Relaxed surfaces of PbMo2Se2O11 (P-1)

Miller indices refer to the conventional cell with roughly a = 7.9 Å, b = 8.2 Å, c = 8.8 Å, alpha = 82.9°, beta = 64.8°, gamma = 66.4°. A slab's termination, or an adsorbate's site, needn't be the most stable one. Unless it was free, the lattice is the bulk crystal's, which may come from another functional.

A (100) slab (8 Mo, 44 O, 4 Pb and 8 Se atoms), relaxed in r2SCAN+rVV10:
64
Lattice="8.2068 0 0 1.0717 8.7699 0 0 0 26.9349" pbc="T T F"
O 3.394 2.301 7.254
O 7.027 3.557 7.274
O 1.855 0.38 8.438
O 8.577 5.505 8.411
Se 5.881 0.972 8.505
Se 4.561 4.914 8.474
Mo 2.653 1.872 8.718
O 1.117 2.944 8.732
Mo 7.789 4.014 8.722
O 3.96 6.381 8.981
O 7.54 8.27 9.015
O 4.367 0.9 9.345
O 6.064 5 9.325
O 3.756 3.779 9.523
O 6.689 2.09 9.561
Pb 1.657 7.323 9.703
Pb 5.76 7.316 10.719
O 2.6 2.094 10.895
O 7.804 3.811 10.875
O 1.942 4.953 10.995
O 0.261 0.924 11.107
O 8.077 6.413 11.321
O 3.44 8.282 11.428
Mo 6.752 1.907 11.72
O 5.209 2.965 11.731
Mo 3.644 4.009 11.67
Se 8.654 4.955 11.885
O 4.408 5.518 11.924
O 5.961 0.411 12.02
Se 1.778 0.974 11.95
O 2.881 3.6 13.146
O 7.526 2.331 13.183
O 6.596 5.188 13.789
O 1.951 6.457 13.752
O 3.516 8.377 14.915
O 5.069 3.27 15.01
Se 0.823 3.833 15.05
Se 7.699 7.814 14.985
O 4.268 5.823 15.203
Mo 2.725 6.881 15.215
Mo 5.833 4.779 15.265
O 6.037 0.506 15.507
O 1.4 2.375 15.614
O 1.009 7.864 15.827
O 7.535 3.836 15.94
O 6.877 6.694 16.04
O 1.673 4.978 16.06
Pb 3.717 1.472 16.216
Pb 7.82 1.465 17.232
O 5.721 5.009 17.412
O 2.788 6.698 17.374
O 3.413 3.788 17.61
O 5.11 7.888 17.59
O 1.937 0.518 17.92
O 5.517 2.408 17.954
Mo 1.688 4.774 18.213
O 8.36 5.845 18.203
Mo 6.824 6.916 18.217
Se 3.597 7.816 18.43
O 0.9 3.283 18.524
Se 4.916 3.874 18.461
O 7.622 8.408 18.497
O 2.45 5.231 19.66
O 6.084 6.487 19.681
